Relaxed structures from a DFT study of a free-standing 1.06 nm thick (110) film of IrAl (Pm-3m); 5 atomic layers, with 7.9 F atoms/nm² adsorbed in an ordered layer on the top face

They can include metastable forms, forms that only their symmetry keeps from distorting, and reference structures, such as a clean host or a free molecule. Many lattices were held, and may come from another functional.

A film (5 Al, 1 F and 5 Ir atoms), relaxed in PBEsol:
11
Lattice="2.994 0 0 0 4.2341 0 0 0 23.5" pbc="T T F"
Al 1.506 2.124 7.356
Ir 0.01 0.007 7.596
Al 1.506 0.005 9.582
Ir 0.009 2.122 9.657
Ir 0.007 0.002 11.733
Al 1.504 2.119 11.709
Ir 0.004 2.118 13.792
Al 1.501 0.001 13.872
Ir 0.001 0.008 15.913
Al 1.498 2.122 15.991
F 2.987 4.218 17.896

A film (5 Al, 1 F and 5 Ir atoms), relaxed in PBEsol:
11
Lattice="2.994 0 0 0 4.2341 0 0 0 23.5" pbc="T T F"
Al 1.506 2.145 7.369
Ir 0.01 0.031 7.593
Al 1.51 0.035 9.581
Ir 0.013 2.155 9.662
Ir 0.018 0.035 11.716
Al 1.513 2.148 11.743
Al 1.523 0.04 13.82
Ir 0.017 2.145 13.823
Ir 0.042 4.103 15.78
Al 1.543 2.071 16.183
F 0.594 1.35 17.523

A film (5 Al, 1 F and 5 Ir atoms), relaxed in r2SCAN:
11
Lattice="2.994 0 0 0 4.2341 0 0 0 23.5" pbc="T T F"
Al 1.422 2.22 7.339
Ir 2.919 0.103 7.547
Al 1.424 0.102 9.536
Ir 2.922 2.215 9.621
Ir 2.925 0.102 11.678
Al 1.43 2.224 11.706
Al 1.428 0.098 13.791
Ir 2.935 2.224 13.783
Ir 2.912 0.26 15.751
Al 1.429 2.277 16.146
F 2.261 3.022 17.508

A film (5 Al, 1 F and 5 Ir atoms), relaxed in PBEsol:
11
Lattice="2.994 0 0 0 4.2341 0 0 0 23.5" pbc="T T F"
Al 1.499 2.166 7.317
Ir 0.002 0.051 7.541
Al 1.499 0.053 9.526
Ir 0.002 2.173 9.613
Ir 0.002 0.05 11.662
Al 1.499 2.164 11.696
Al 1.499 0.056 13.755
Ir 0.002 2.158 13.779
Ir 0.002 4.12 15.72
Al 1.499 2.07 16.196
F 0.002 1.55 17.429

A film (5 Al, 1 F and 5 Ir atoms), relaxed in r2SCAN:
11
Lattice="2.994 0 0 0 4.2341 0 0 0 23.5" pbc="T T F"
Al 1.499 2.167 7.326
Ir 0.002 0.051 7.533
Al 1.499 0.052 9.52
Ir 0.002 2.173 9.61
Ir 0.002 0.05 11.662
Al 1.499 2.163 11.697
Al 1.499 0.056 13.759
Ir 0.002 2.157 13.777
Ir 0.002 4.117 15.726
Al 1.499 2.074 16.205
F 0.002 1.552 17.42
